Relaxed structures: P4/nmm LaOCl(001) on I-4 Cu2ZnGeTe4(001)

4 cells of LaOCl(001) on 2 of Cu2ZnGeTe4(001), with [010] along [110]; the film is strained by +3.4% and +3.4% in the plane and −3.7% along its normal. The learned potential PET-MAD placed the film on the substrate, for up to three pairs of terminations. DFT then relaxed up to 6 Å on each side of the interface, with the rest of the substrate held and the rest of the film rigid, and the same atoms of each slab alone.

The interface (24 Cl, 16 Cu, 8 Ge, 24 La, 24 O, 32 Te and 8 Zn atoms), relaxed in r2SCAN+rVV10:
136
Lattice="5.9938 5.9938 0 -5.9938 5.9938 0 0 0 56" pbc="T T F"
Ge 1.368 9.97 7.006
Te 1.425 7.291 7.117
Te 1.09 2.091 7.331
Te -1.075 3.926 7.342
Te -1.348 10.322 7.316
Cu 3.636 6.529 8.128
Zn 0.06 0.183 8.819
Cu 2.967 3.017 8.826
Zn -0.08 5.886 8.837
Cu 2.914 8.94 8.75
Te -1.522 7.536 10.286
Te 1.458 10.464 10.294
Te -1.576 1.617 10.415
Te 1.525 4.445 10.38
Cu 0 2.997 11.857
Ge -2.997 5.994 11.857
Ge 2.997 5.994 11.857
Cu 0 8.991 11.857
Te 1.432 1.493 13.365
Te -1.432 4.501 13.365
Te 1.432 7.486 13.365
Te -1.432 10.495 13.365
Cu 0 0 14.84
Zn -2.997 2.997 14.84
Zn 2.997 2.997 14.84
Cu 0 5.994 14.84
Te -4.501 4.562 16.315
Te 1.493 4.562 16.315
Te -1.493 7.426 16.315
Te 4.501 7.426 16.315
Ge 0 2.997 17.822
Cu -2.997 5.994 17.822
Cu 2.997 5.994 17.822
Ge 0 8.991 17.822
Te -1.565 4.489 19.33
Te 4.429 4.489 19.33
Te -4.429 7.498 19.33
Te 1.565 7.498 19.33
Zn 0 0 20.805
Cu -2.997 2.997 20.805
Cu 2.997 2.997 20.805
Zn 0 5.994 20.805
Te -1.504 1.565 22.28
Te 1.504 4.429 22.28
Te -1.504 7.559 22.28
Te 1.504 10.423 22.28
Cu 0 2.997 23.787
Ge -2.997 5.994 23.787
Ge 2.997 5.994 23.787
Cu 0 8.991 23.787
Te 1.556 1.652 25.246
Te -1.473 4.452 25.287
Te 1.385 7.428 25.325
Te -1.271 10.609 25.259
Cu 0.115 0.117 26.827
Zn 2.918 9.049 26.85
Cu -0.186 5.979 26.862
Zn -2.747 9.22 26.871
Cu -3.592 6.189 27.993
Te 1.379 4.465 28.268
Te 4.247 7.315 28.343
Te 1.077 10.128 28.318
Te -1.536 7.514 28.384
Ge 0.775 1.927 28.452
Cl 1.204 1.493 30.805
Cl -1.632 4.446 30.781
Cl 1.37 7.39 30.787
Cl 4.305 4.479 30.851
La 1.312 4.499 32.095
La -1.644 7.455 32.063
La 4.27 7.454 32.099
La 1.31 10.415 32.063
O 2.803 2.944 33.202
O -0.186 2.961 33.234
O -3.195 5.968 33.172
O -0.184 5.971 33.246
O 5.821 5.961 33.218
O -0.172 8.941 33.228
O 2.799 8.957 33.239
O 2.803 5.963 33.27
La 4.313 4.453 34.349
La 1.314 1.461 34.367
La -1.689 4.464 34.351
La 1.31 7.46 34.404
Cl 1.312 4.46 35.669
Cl -1.685 7.457 35.669
Cl 4.309 7.457 35.669
Cl 1.312 10.454 35.669
Cl 1.311 1.466 37.428
Cl -1.685 4.463 37.428
Cl 4.308 4.463 37.428
Cl 1.311 7.46 37.428
La 1.309 4.463 38.726
La -1.688 7.46 38.726
La 4.306 7.46 38.726
La 1.309 10.457 38.726
O -0.191 2.965 39.865
O 2.807 2.964 39.869
O -3.188 5.962 39.865
O -0.19 5.961 39.869
O 2.806 5.962 39.865
O 5.803 5.961 39.869
O -0.191 8.959 39.865
O 2.806 8.958 39.869
La 1.31 1.468 41.008
La -1.687 4.465 41.008
La 4.307 4.465 41.008
La 1.31 7.461 41.008
Cl 1.312 4.46 42.306
Cl -1.685 7.457 42.306
Cl 4.309 7.457 42.306
Cl 1.312 10.454 42.306
Cl 1.311 1.466 44.065
Cl -1.685 4.463 44.065
Cl 4.308 4.463 44.065
Cl 1.311 7.46 44.065
La 1.309 4.466 45.39
La -1.687 7.462 45.39
La 4.306 7.462 45.39
La 1.309 10.459 45.39
O -0.188 2.966 46.52
O 2.812 2.965 46.521
O -3.185 5.963 46.52
O -0.185 5.962 46.521
O 2.809 5.963 46.52
O 5.809 5.962 46.521
O -0.188 8.96 46.52
O 2.812 8.958 46.521
La 1.311 1.469 47.66
La -1.685 4.465 47.66
La 4.308 4.465 47.66
La 1.311 7.462 47.66
Cl 1.311 4.46 49.03
Cl -1.686 7.456 49.03
Cl 4.308 7.456 49.03
Cl 1.311 10.453 49.03

The strained slab of P4/nmm LaOCl(001) alone (24 Cl, 24 La and 24 O atoms), relaxed in r2SCAN+rVV10:
72
Lattice="5.9938 5.9938 0 -5.9938 5.9938 0 0 0 32" pbc="T T F"
Cl 1.303 1.471 6.854
Cl -1.688 4.471 6.854
Cl 4.309 4.467 6.855
Cl 1.308 7.461 6.855
La 1.307 4.473 8.212
La -1.687 7.469 8.212
La 4.306 7.468 8.212
La 1.307 10.467 8.212
O -0.191 2.973 9.355
O 2.806 2.972 9.355
O -3.188 5.97 9.355
O -0.19 5.969 9.356
O 2.807 5.968 9.355
O 5.803 5.969 9.356
O -0.19 8.965 9.355
O 2.807 8.966 9.355
La 1.309 1.475 10.497
La -1.69 4.471 10.497
La 4.304 4.471 10.497
La 1.309 7.469 10.497
Cl 1.308 4.469 11.804
Cl -1.688 7.466 11.804
Cl 4.305 7.466 11.804
Cl 1.308 10.463 11.804
Cl 1.308 1.475 13.563
Cl -1.689 4.472 13.563
Cl 4.305 4.472 13.563
Cl 1.308 7.469 13.563
La 1.305 4.472 14.86
La -1.691 7.469 14.86
La 4.302 7.469 14.86
La 1.305 10.466 14.86
O -0.194 2.974 15.999
O 2.803 2.973 16.003
O -3.191 5.971 15.999
O -0.194 5.97 16.003
O 2.802 5.971 15.999
O 5.8 5.97 16.003
O -0.194 8.968 15.999
O 2.803 8.966 16.003
La 1.306 1.477 17.142
La -1.69 4.473 17.142
La 4.303 4.473 17.142
La 1.306 7.47 17.142
Cl 1.308 4.469 18.44
Cl -1.688 7.466 18.44
Cl 4.305 7.466 18.44
Cl 1.308 10.463 18.44
Cl 1.308 1.475 20.199
Cl -1.689 4.472 20.199
Cl 4.305 4.472 20.199
Cl 1.308 7.469 20.199
La 1.306 4.474 21.524
La -1.691 7.471 21.524
La 4.303 7.471 21.524
La 1.306 10.468 21.524
O -0.191 2.975 22.654
O 2.808 2.974 22.655
O -3.188 5.972 22.654
O -0.189 5.971 22.655
O 2.805 5.972 22.654
O 5.805 5.971 22.655
O -0.191 8.969 22.654
O 2.808 8.967 22.655
La 1.308 1.478 23.795
La -1.689 4.474 23.795
La 4.305 4.474 23.795
La 1.308 7.471 23.795
Cl 1.308 4.468 25.165
Cl -1.689 7.465 25.165
Cl 4.304 7.465 25.165
Cl 1.308 10.462 25.165
